Relaxed structures: NiAl3 with Au on 4 of 8 Ni sites

The cell and atoms relaxed within their starting symmetry. The learned potential PET-MAD chose the sites of any additives.

The crystal (Al24Au4Ni4), relaxed in r2SCAN:
{"group": "P-1", "cell": {"a": 8.282, "b": 8.327, "c": 9.107, "alpha": 108.79, "beta": 109.42, "gamma": 106.38}, "sites": [["Al", "2i", 0.0098, 0.1733, 0.0437], ["Al", "2i", 0.0651, 0.7464, 0.4663], ["Al", "2i", 0.0785, 0.0696, 0.7493], ["Al", "2i", 0.1424, 0.4572, 0.9506], ["Al", "2i", 0.1621, 0.6776, 0.7509], ["Al", "2i", 0.2213, 0.3665, 0.439], ["Al", "2i", 0.2877, 0.0948, 0.5383], ["Al", "2i", 0.3444, 0.8437, 0.2447], ["Al", "2i", 0.3645, 0.0265, 0.0457], ["Al", "2i", 0.402, 0.3803, 0.2392], ["Al", "2i", 0.4387, 0.7779, 0.5631], ["Al", "2i", 0.4831, 0.2966, 0.9457], ["Au", "2i", 0.1628, 0.5412, 0.254], ["Au", "2i", 0.2948, 0.4138, 0.7474], ["Ni", "2i", 0.2204, 0.0849, 0.2464], ["Ni", "2i", 0.337, 0.9665, 0.7507]]}
